Relaxed surfaces of Ta6AlSb (Pm-3)

Miller indices refer to the conventional cell with roughly a = 5.2 Å. A slab's termination, or an adsorbate's site, needn't be the most stable one. Unless it was free, the lattice is the bulk crystal's, which may come from another functional.

A (100) slab (3 Al, 3 Sb and 18 Ta atoms), relaxed in PBEsol with the first 8 atoms held:
24
Lattice="5.2009 0 0 0 5.2009 0 0 0 29.1885" pbc="T T F"
Ta 0 2.6 12.651
Al 0 0 13.937
Ta 2.6 1.286 13.937
Ta 2.6 3.915 13.937
Ta 0 2.6 15.223
Ta 1.286 0 16.538
Ta 3.915 0 16.538
Sb 2.6 2.6 16.538
Ta 0 2.6 7.526
Al 0 0 8.741
Ta 2.6 1.323 8.792
Ta 2.6 3.878 8.792
Ta 0 2.6 9.972
Ta 1.288 0 11.328
Ta 3.913 0 11.328
Sb 2.6 2.6 11.375
Ta 0 2.6 17.868
Al 0 0 19.019
Ta 2.6 1.281 19.146
Ta 2.6 3.919 19.146
Ta 0 2.6 20.595
Ta 1.297 0 21.437
Ta 3.904 0 21.437
Sb 2.6 2.6 21.868

A (100) slab (6 Al, 6 Sb and 36 Ta atoms), relaxed in PBEsol:
48
Lattice="5.2009 0 0 0 10.4017 0 0 0 30.5026" pbc="T T F"
Sb 2.6 2.617 7.448
Ta 1.274 10.396 7.756
Ta 3.926 10.396 7.756
Ta 0 2.357 8.628
Ta 0 8.066 8.719
Ta 2.6 9.066 9.909
Ta 2.6 1.278 10.086
Ta 2.6 3.898 10.068
Al 0 5.173 10.051
Al 0 0 10.21
Ta 2.6 6.476 10.184
Ta 0 2.627 11.261
Ta 0 7.738 11.253
Ta 1.287 5.214 12.629
Ta 3.914 5.214 12.629
Ta 1.284 0.03 12.69
Ta 3.917 0.03 12.69
Sb 2.6 2.619 12.667
Sb 2.6 7.837 12.666
Ta 0 7.797 13.949
Ta 0 2.584 13.97
Ta 2.6 1.281 15.245
Al 0 5.198 15.227
Ta 2.6 9.12 15.249
Ta 2.6 3.919 15.254
Ta 2.6 6.482 15.258
Al 0 10.399 15.275
Ta 0 7.785 16.532
Ta 0 2.596 16.553
Sb 2.6 2.637 17.836
Ta 1.284 5.231 17.813
Ta 3.917 5.231 17.813
Sb 2.6 7.82 17.836
Ta 1.287 0.013 17.874
Ta 3.914 0.013 17.874
Ta 0 2.537 19.25
Ta 0 7.828 19.242
Ta 2.6 1.276 20.319
Al 0 5.201 20.293
Ta 2.6 6.479 20.416
Ta 2.6 9.099 20.435
Al 0 10.374 20.451
Ta 2.6 3.865 20.593
Ta 0 2.866 21.783
Ta 0 7.557 21.875
Ta 1.274 5.195 22.747
Ta 3.926 5.195 22.747
Sb 2.6 7.818 23.054

A (111) slab (8 Al, 8 Sb and 48 Ta atoms), relaxed in PBEsol:
64
Lattice="7.3551 0 0 0 12.7395 0 0 0 26.9109" pbc="T T F"
Al 0.002 12.736 7.783
Ta 3.062 0.643 8.325
Ta 2.686 3.333 8.34
Ta 5.27 2.338 8.353
Ta 6.805 7.012 8.38
Ta 1.544 8.766 8.351
Ta 6.35 9.763 8.368
Sb 0 4.237 8.921
Sb 3.671 10.631 8.952
Ta 5.486 0.13 9.747
Ta 4.448 4.691 9.74
Ta 1.849 6.553 9.742
Ta 1.051 1.535 9.754
Ta 4.744 7.884 9.751
Ta 0.802 11.057 9.759
Al 3.676 2.117 10.616
Al 7.354 8.497 10.633
Ta 6.421 5.889 11.146
Ta 6.39 2.629 11.169
Ta 1.895 4.238 11.154
Ta 2.722 8.982 11.171
Ta 5.553 10.592 11.186
Ta 2.75 12.258 11.202
Sb 7.352 0.002 12
Sb 3.679 6.368 12.012
Ta 4.598 0.467 12.709
Ta 1.789 2.151 12.701
Ta 4.645 3.748 12.699
Ta 0.922 6.848 12.701
Ta 5.463 8.521 12.71
Ta 0.971 10.116 12.714
Al 0 4.252 13.447
Al 3.677 10.61 13.464
Ta 6.435 1.656 14.201
Ta 2.707 4.747 14.197
Ta 5.57 6.342 14.201
Ta 2.756 8.014 14.21
Ta 6.388 11.115 14.212
Ta 1.888 12.711 14.21
Sb 3.681 2.122 14.911
Sb 7.354 8.494 14.899
Ta 0.928 2.605 15.709
Ta 5.48 4.27 15.725
Ta 0.956 5.881 15.739
Ta 4.643 12.233 15.742
Ta 4.611 8.974 15.765
Ta 1.782 10.625 15.757
Al 0.001 0.006 16.295
Al 3.679 6.366 16.278
Ta 2.627 0.588 17.157
Ta 5.547 1.993 17.164
Ta 2.876 3.806 17.152
Ta 6.289 6.979 17.16
Ta 1.828 8.31 17.169
Ta 6.585 10.171 17.171
Sb 0.007 4.232 17.959
Sb 3.678 10.626 17.99
Ta 4.683 5.1 18.543
Ta 4.228 7.85 18.531
Ta 0.615 1.48 18.586
Ta 2.134 6.096 18.559
Ta 0.991 11.529 18.571
Ta 5.763 12.525 18.558
Al 3.676 2.127 19.128

A (211) slab (5 Al, 5 Sb and 30 Ta atoms), relaxed in PBEsol:
40
Lattice="7.3551 0 0 0 9.0082 0 0 0 24.466" pbc="T T F"
Ta 1.064 2.533 7.709
Ta 6.291 6.928 7.716
Sb 3.745 1.411 7.883
Ta 5.8 3.505 8.024
Al 3.657 5.879 8.108
Ta 1.714 7.952 8.08
Ta 6.645 0.793 8.623
Ta 0.749 5.232 8.642
Ta 2.695 3.723 9.623
Ta 4.622 8.221 9.552
Ta 1.812 0.737 10.027
Ta 5.537 5.184 10.038
Al 0.023 2.986 10.234
Sb 7.322 7.481 10.257
Ta 4.664 2.276 10.602
Ta 2.733 6.811 10.626
Ta 6.392 0.734 11.673
Ta 0.937 5.209 11.707
Al 3.678 0 12.233
Ta 1.92 2.237 12.194
Sb 3.678 4.504 12.233
Ta 5.435 6.771 12.272
Ta 6.418 3.799 12.759
Ta 0.963 8.275 12.793
Ta 4.622 2.197 13.84
Ta 2.691 6.732 13.864
Sb 0.033 1.527 14.209
Al 7.332 6.022 14.232
Ta 1.818 3.824 14.428
Ta 5.543 8.271 14.439
Ta 4.66 5.285 14.843
Ta 2.733 0.787 14.914
Ta 6.606 3.776 15.824
Ta 0.71 8.215 15.843
Ta 5.641 1.056 16.386
Al 3.699 3.129 16.358
Ta 1.555 5.503 16.442
Sb 3.61 7.597 16.583
Ta 1.064 2.081 16.75
Ta 6.291 6.475 16.757

A (110) slab (3 Al, 3 Sb and 18 Ta atoms), relaxed in PBEsol with the first 8 atoms held:
24
Lattice="5.2009 0 0 0 7.3551 0 0 0 25.0232" pbc="T T F"
Al 0 0 11.128
Sb 2.6 3.678 11.128
Ta 2.6 0.91 12.037
Ta 0 2.748 12.057
Ta 1.286 5.516 12.966
Ta 3.915 5.516 12.966
Ta 0 0.929 13.876
Ta 2.6 2.768 13.896
Sb 2.6 7.243 7.466
Al 0 3.759 7.719
Ta 2.6 4.448 8.383
Ta 0 6.616 8.394
Ta 1.293 1.812 9.312
Ta 3.908 1.812 9.312
Ta 0 4.724 10.235
Ta 2.6 6.382 10.22
Al 0 3.703 14.731
Sb 2.6 7.318 14.724
Ta 2.6 4.592 15.936
Ta 0 6.38 15.936
Ta 1.291 1.858 16.487
Ta 3.91 1.858 16.487
Ta 0 4.242 17.381
Ta 2.6 6.729 17.417

A (221) slab (12 Al, 12 Sb and 72 Ta atoms), relaxed in PBEsol:
96
Lattice="11.6295 0 0 -4.6518 13.9554 0 0 0 25.3017" pbc="T T F"
Sb 1.222 0.385 7.449
Ta 8.134 6.04 7.729
Ta 5.709 12.956 7.69
Ta 8.065 0.425 8.123
Ta 5.774 7.416 8.131
Ta 5.745 4.714 8.375
Ta 3.341 11.636 8.396
Ta -0.295 4.542 8.508
Al 2.442 4.736 8.515
Ta -2.698 11.558 8.473
Al 0.063 11.718 8.531
Ta 10.345 1.507 8.9
Ta 8.009 8.524 8.937
Sb 5.821 1.927 9.144
Sb 3.444 8.841 9.146
Ta 3.412 0.388 9.21
Ta 8.27 3.85 9.178
Ta 0.949 7.3 9.196
Ta 5.9 10.796 9.192
Ta 1.165 2.354 9.633
Ta -1.192 9.324 9.674
Ta -1.704 6.22 9.956
Ta -4.072 13.143 10.026
Ta 4.248 6.109 10.065
Ta 1.883 13.098 10.053
Al 7.077 6.216 10.244
Al 4.717 13.177 10.238
Ta 3.495 3.046 10.536
Ta 1.134 10.006 10.515
Ta 8.187 1.719 10.876
Ta 1.131 5.356 10.885
Ta 5.849 8.68 10.886
Ta -1.24 12.322 10.878
Sb -1.129 3.512 11.008
Sb -3.476 10.477 11.015
Ta 5.862 3.905 11.309
Ta 3.506 10.854 11.308
Al 2.327 0.796 11.825
Ta 5.19 0.759 11.778
Ta 11.117 0.8 11.787
Ta 2.863 7.72 11.793
Al 0.007 7.774 11.839
Ta 8.8 7.777 11.788
Ta 8.148 4.586 12.241
Ta 5.804 11.56 12.231
Ta 1.222 3.275 12.632
Ta -1.111 10.262 12.626
Sb 1.151 12.022 12.64
Sb 3.501 5.034 12.661
Ta 5.763 6.795 12.676
Ta 3.429 13.781 12.67
Ta -1.152 5.497 13.071
Ta -3.496 12.471 13.06
Ta 4.114 2.343 13.524
Al 6.977 2.305 13.477
Ta 9.816 2.301 13.515
Ta 1.789 9.336 13.508
Al 4.645 9.283 13.462
Ta 7.482 9.279 13.514
Ta 1.146 6.203 13.994
Ta -1.21 13.152 13.992
Sb 8.128 6.58 14.287
Sb 5.781 13.545 14.294
Ta 1.117 1.382 14.425
Ta 5.892 4.735 14.423
Ta -1.197 8.377 14.415
Ta 3.52 11.701 14.417
Ta 5.808 0.055 14.766
Ta 3.518 7.05 14.786
Al -0.065 3.879 15.064
Al -2.426 10.841 15.058
Ta 2.769 3.959 15.249
Ta 0.404 10.948 15.236
Ta 8.724 3.913 15.276
Ta 6.356 10.836 15.346
Ta 5.843 7.733 15.628
Ta 8.139 0.747 15.669
Ta 5.891 2.714 16.091
Ta -1.248 6.26 16.109
Ta 3.703 9.757 16.106
Ta -3.618 13.207 16.124
Sb 3.483 1.174 16.158
Sb 1.208 8.215 16.156
Ta 10.588 1.594 16.402
Ta 8.272 8.532 16.365
Al 4.589 5.338 16.771
Ta 7.35 5.499 16.829
Al 2.21 12.321 16.787
Ta 4.947 12.515 16.794
Ta 1.311 5.42 16.905
Ta -1.093 12.342 16.926
Ta 1.239 2.676 17.179
Ta -1.122 9.64 17.171
Ta -1.057 4.101 17.612
Ta -3.482 11.016 17.573
Sb 8.082 2.716 17.853

A (201) slab (10 Al, 10 Sb and 60 Ta atoms), relaxed in PBEsol:
80
Lattice="5.2009 0 0 0 23.259 0 0 0 26.5295" pbc="T T F"
Sb 2.6 1.204 7.443
Ta 2.6 8.071 8.204
Ta 2.6 19.692 8.205
Ta 0 0.871 8.597
Al 0 9.36 8.602
Al 0 21.008 8.64
Ta 0 6.567 8.707
Ta 0 12.483 8.663
Ta 0 18.226 8.704
Ta 1.252 3.442 8.827
Ta 3.949 3.442 8.827
Ta 1.244 15.048 8.825
Ta 3.957 15.048 8.825
Ta 2.6 22.05 9.223
Ta 2.6 10.355 9.283
Sb 2.6 5.819 9.833
Sb 2.6 17.415 9.818
Ta 2.6 12.86 10.148
Ta 2.6 1.18 10.363
Ta 0 11.095 10.836
Ta 0 5.177 10.929
Ta 1.287 8.167 10.929
Ta 3.914 8.167 10.929
Ta 0 16.802 10.907
Ta 1.283 19.77 10.913
Ta 3.918 19.77 10.913
Ta 0 22.734 10.858
Al 0 2.307 11.045
Al 0 13.931 11.044
Ta 2.6 3.479 11.538
Ta 2.6 15.09 11.551
Sb 2.6 10.52 12.1
Sb 2.6 22.077 12.088
Ta 2.6 5.826 12.727
Ta 2.6 17.466 12.701
Ta 1.282 1.133 13.246
Ta 3.919 1.133 13.246
Ta 0 9.841 13.209
Ta 0 21.482 13.238
Ta 0 4.114 13.321
Al 0 6.978 13.265
Ta 1.282 12.822 13.284
Ta 3.919 12.822 13.284
Ta 0 15.733 13.292
Al 0 18.607 13.265
Ta 2.6 8.13 13.803
Ta 2.6 19.749 13.829
Sb 2.6 3.435 14.429
Sb 2.6 15.137 14.441
Ta 2.6 10.476 14.991
Ta 2.6 22.124 14.979
Al 0 0.025 15.486
Al 0 11.649 15.484
Ta 1.287 5.788 15.6
Ta 3.914 5.788 15.6
Ta 0 8.778 15.601
Ta 1.283 17.445 15.617
Ta 3.918 17.445 15.617
Ta 0 20.412 15.623
Ta 0 2.86 15.694
Ta 0 14.48 15.671
Ta 2.6 12.776 16.167
Ta 2.6 1.096 16.382
Sb 2.6 8.137 16.696
Sb 2.6 19.799 16.711
Ta 2.6 3.6 17.247
Ta 2.6 15.165 17.307
Ta 1.252 10.513 17.703
Ta 3.949 10.513 17.703
Ta 1.244 22.167 17.704
Ta 3.957 22.167 17.704
Ta 0 7.388 17.823
Ta 0 18.988 17.826
Ta 0 1.472 17.867
Al 0 4.595 17.927
Ta 0 13.085 17.932
Al 0 16.206 17.889
Ta 2.6 5.884 18.325
Ta 2.6 17.522 18.325
Sb 2.6 12.751 19.086

A (210) slab (5 Al, 5 Sb and 30 Ta atoms), relaxed in PBEsol with the first 16 atoms held:
40
Lattice="5.2009 0 0 0 11.6295 0 0 0 25.9542" pbc="T T F"
Al 0 2.326 10.951
Ta 0 6.99 11.527
Ta 1.286 0 12.114
Ta 3.915 0 12.114
Ta 2.6 2.901 12.102
Sb 2.6 5.815 12.114
Ta 2.6 8.728 12.127
Ta 0 4.639 12.702
Al 0 9.304 13.277
Ta 0 2.338 13.852
Sb 2.6 1.163 14.44
Ta 1.286 6.978 14.44
Ta 3.915 6.978 14.44
Ta 2.6 9.879 14.428
Ta 2.6 4.077 14.453
Ta 0 11.617 15.028
Sb 2.6 3.431 7.287
Ta 2.6 0.33 7.522
Ta 2.6 6.329 7.546
Ta 1.347 9.221 7.659
Ta 3.854 9.221 7.659
Ta 0 2.602 8.194
Al 0 6.951 8.666
Ta 0 0.085 9.048
Ta 2.6 1.736 9.706
Ta 2.6 7.565 9.719
Ta 1.285 4.657 9.75
Ta 3.916 4.657 9.75
Sb 2.6 10.497 9.89
Ta 0 9.287 10.356
Al 0 4.634 15.459
Ta 0 9.336 16.194
Ta 1.29 2.412 16.671
Ta 3.911 2.412 16.671
Ta 2.6 11.221 16.793
Ta 2.6 5.186 16.899
Sb 2.6 8.179 16.883
Ta 0 6.745 17.13
Al 0 0.12 17.722
Ta 0 4.378 18.153

A (312) slab (8 Al, 8 Sb and 48 Ta atoms), relaxed in PBEsol with the first 24 atoms held:
64
Lattice="9.0082 0 0 -3.0027 11.2352 0 0 0 25.6761" pbc="T T F"
Ta 2.244 6.619 11.269
Ta 3.761 9.419 11.276
Ta 0.759 2.015 11.62
Al 0 4.815 11.627
Sb 4.504 4.815 11.627
Ta -0.759 7.615 11.635
Ta 5.247 0.211 11.979
Ta 6.764 3.012 11.986
Ta 3.761 2.196 12.666
Ta -0.759 10.631 12.659
Ta 8.249 0.393 13.025
Ta 6.764 6.027 13.01
Sb 1.501 8.828 13.017
Al 6.005 8.828 13.017
Ta 2.244 4.224 13.369
Ta 3.761 7.024 13.376
Ta -0.759 3.409 14.049
Ta 0.759 6.209 14.056
Sb 1.501 1.605 14.407
Al 6.005 1.605 14.407
Ta 5.247 4.405 14.415
Ta 3.761 10.04 14.4
Ta -0.759 8.236 14.759
Ta 0.759 11.037 14.766
Sb 1.55 3.955 7.445
Ta 6.807 1.479 7.712
Al 5.859 4.093 7.665
Ta 5.159 7.201 7.767
Ta 3.579 1.962 7.872
Ta -0.464 10.599 8.062
Ta 5.008 9.89 8.482
Ta 0.827 1.272 8.646
Sb -1.371 7.969 8.796
Ta 3.751 5.363 8.896
Al 2.865 8.067 8.898
Ta 2.244 11.006 8.935
Ta -0.742 3.39 9.184
Ta 0.664 6 9.205
Ta 5.183 2.558 9.852
Ta 6.803 5.423 9.963
Ta 2.281 3.597 10.249
Sb 7.517 0.811 10.338
Ta 0.76 9.319 10.268
Al 3.003 0.83 10.352
Ta 5.219 7.445 10.527
Ta -2.219 10.241 10.5
Ta 5.193 7.411 15.531
Ta -2.242 10.244 15.499
Al 2.987 5.57 15.631
Ta 2.24 8.297 15.719
Sb -1.476 5.602 15.788
Ta 3.727 2.814 15.92
Ta 8.154 1.069 16.021
Ta 0.897 3.755 16.226
Ta 6.653 2.981 16.713
Ta 5.346 0.394 16.779
Ta 2.222 0.88 17.017
Ta 0.853 6.498 17.118
Al 0.243 9.543 17.135
Ta 5.141 5.195 17.305
Ta -2.026 8.039 17.282
Sb 4.512 9.752 17.311
Ta 3.433 7.095 17.886
Ta 2.643 4.443 18.071

A (321) slab (8 Al, 8 Sb and 48 Ta atoms), relaxed in PBEsol with the first 24 atoms held:
64
Lattice="9.0082 0 0 3.0027 11.2352 0 0 0 26.0125" pbc="T T F"
Ta 8.249 5.005 11.276
Ta 6.764 7.822 11.284
Ta 2.244 1.212 11.627
Ta 3.761 6.813 11.613
Sb 4.504 9.63 11.62
Al 9.008 9.63 11.62
Ta 8.249 0.203 11.956
Ta 6.764 3.02 11.964
Ta 5.247 0.992 12.666
Ta 3.761 3.81 12.674
Ta 0.759 2.8 13.003
Sb 1.501 5.618 13.01
Al 6.005 5.618 13.01
Ta 11.252 8.435 13.017
Ta 8.249 7.425 13.346
Ta 6.764 10.243 13.354
Ta 5.247 8.215 14.056
Ta 3.761 11.032 14.064
Al 3.003 1.605 14.4
Sb 7.507 1.605 14.4
Ta 8.249 4.422 14.407
Ta 9.767 10.023 14.393
Ta 5.247 3.413 14.736
Ta 3.761 6.23 14.744
Sb 10.358 10.445 7.443
Ta 8.507 1.807 7.694
Al 6.013 10.405 7.754
Ta 5.02 1.147 7.89
Ta 3.897 3.899 8.068
Ta 9.503 4.332 8.465
Ta 2.224 1.915 8.626
Sb 7.421 6.387 8.749
Ta 6.8 3.404 8.921
Ta 8.366 9.097 8.915
Al 2.881 6.41 8.965
Ta 5.059 8.19 9.218
Ta 3.726 11.068 9.241
Ta 6.707 0.639 9.863
Ta 11.228 9.018 9.927
Ta 5.209 5.21 10.186
Al 8.995 2.378 10.339
Ta 6.873 10.816 10.255
Sb 4.483 2.41 10.351
Ta 2.171 4.196 10.479
Ta 9.692 7.064 10.598
Ta 2.288 4.148 15.382
Ta 9.844 7.036 15.525
Sb 7.52 8.848 15.644
Al 3.029 8.871 15.661
Ta 6.786 6.027 15.832
Ta 5.192 0.473 15.942
Ta 0.761 2.167 16.058
Ta 5.264 10.702 16.305
Ta 8.185 0.143 16.735
Ta 6.985 3.105 16.725
Ta 3.493 2.164 17.013
Al 9.151 4.832 17.07
Ta 5.242 7.897 17.117
Sb 4.556 4.856 17.294
Ta 9.815 9.229 17.36
Ta 2.526 6.972 17.559
Ta 8.052 7.333 17.943
Ta 7.111 10.016 18.097
Ta 3.511 9.5 18.27

A (312) slab (16 Al, 16 Sb and 96 Ta atoms), relaxed in PBEsol:
128
Lattice="11.6295 0 0 4.6518 17.4054 0 0 0 26.7075" pbc="T T F"
Ta 10.398 15.557 7.65
Ta 8.037 16.985 7.82
Ta 5.642 0.758 8.394
Sb 1.099 1.304 8.401
Ta 3.485 3.219 8.413
Sb 3.418 9.954 8.464
Al 2.449 5.76 8.619
Ta 8.032 14.359 8.566
Ta 11.248 5.389 8.693
Ta 5.363 5.558 8.688
Ta 13.642 14.224 8.721
Al 4.762 14.394 8.677
Ta 12.614 8.479 8.903
Ta 14.962 17.158 8.902
Ta 8.154 1.635 8.993
Ta 10.373 10.136 9.071
Ta 8.317 5.033 9.54
Ta 10.583 13.686 9.478
Ta 10.394 2.613 9.684
Ta 12.638 11.303 9.684
Sb 8.103 11.77 9.815
Ta 12.226 16.185 9.781
Sb 5.906 3.154 9.936
Ta 10.081 7.409 9.933
Ta 4.179 7.456 9.942
Al 7.026 7.528 9.919
Ta 6.541 16.079 9.937
Al 9.376 16.192 10.108
Ta 3.51 1.365 10.2
Ta 1.173 3.61 10.199
Ta 5.647 10.317 10.19
Ta 3.445 12.298 10.243
Ta 3.523 4.453 10.944
Ta 12.795 6.75 10.877
Ta 15.061 15.472 10.855
Ta 5.791 13.162 10.997
Ta 0.52 0.578 11.25
Ta 6.452 0.64 11.288
Ta 2.881 9.321 11.264
Ta 8.82 9.316 11.272
Al 9.285 0.629 11.354
Sb 10.528 4.981 11.38
Al 11.66 9.315 11.386
Sb 12.787 13.723 11.363
Ta 8.213 3.271 11.583
Ta 5.851 5.516 11.593
Ta 10.488 11.928 11.563
Ta 8.177 14.14 11.574
Ta 5.794 8.649 12.221
Ta 8.163 6.343 12.28
Ta 10.451 15.033 12.381
Ta 8.08 17.275 12.363
Ta 11.085 2.483 12.622
Ta 7.5 11.189 12.644
Ta 13.394 11.203 12.632
Al 2.305 2.476 12.681
Ta 5.194 2.492 12.664
Sb 3.513 6.829 12.666
Al 4.624 11.212 12.687
Sb 5.823 15.53 12.682
Ta 12.855 5.087 13.021
Ta 10.486 7.329 13.012
Ta 15.16 13.818 13.014
Ta 12.78 16.055 13.017
Ta 8.078 1.751 13.686
Ta 12.805 8.188 13.691
Ta 10.425 10.425 13.693
Ta 15.099 16.914 13.696
Sb 5.791 0.009 14.041
Ta 4.109 4.346 14.044
Al 6.998 4.362 14.026
Sb 8.132 8.713 14.025
Al 9.331 13.031 14.021
Ta 9.848 4.355 14.085
Ta 12.191 13.04 14.076
Ta 6.455 13.054 14.064
Ta 5.876 6.969 14.344
Ta 3.504 9.211 14.326
Ta 1.14 0.494 14.427
Ta 8.161 15.594 14.486
Ta 3.452 1.322 15.114
Ta 1.09 3.567 15.125
Ta 5.779 10.103 15.133
Ta 3.467 12.315 15.144
Sb 10.405 1.857 15.328
Sb 12.798 10.52 15.345
Al 13.924 14.928 15.321
Ta 2.852 6.198 15.42
Al 11.649 6.209 15.354
Ta 5.135 14.927 15.436
Ta 11.074 14.923 15.444
Ta 8.783 6.259 15.458
Ta 8.164 11.081 15.711
Ta 8.138 0.088 15.83
Ta 5.781 2.385 15.764
Ta 10.524 8.771 15.853
Ta 8.131 3.228 16.509
Ta 5.794 5.473 16.507
Ta 10.511 11.945 16.465
Ta 8.308 13.927 16.518
Al 4.579 8.052 16.599
Sb 3.397 3.684 16.772
Ta 7.414 8.164 16.771
Al 6.93 16.715 16.788
Ta 9.777 16.787 16.765
Ta 15.504 16.834 16.775
Ta 13.358 8.058 16.926
Sb 5.853 12.474 16.892
Ta 10.539 4.224 17.024
Ta 12.947 12.94 17.024
Ta 0.987 1.805 17.167
Ta 3.372 10.557 17.229
Ta 15.212 14.107 17.637
Ta 12.779 5.203 17.715
Ta 10.623 7.085 17.806
Ta 12.971 15.765 17.804
Ta 3.941 1.279 18.019
Ta 9.685 1.449 18.014
Al 9.193 9.849 18.03
Ta 11.943 10.02 17.987
Al 6.854 1.078 18.089
Ta 5.924 9.884 18.142
Sb 10.537 14.29 18.243
Ta 5.819 3.619 18.295
Sb 8.205 5.534 18.307
Ta 3.661 6.08 18.313
Ta 5.918 7.258 18.887
Ta 3.558 8.687 19.057
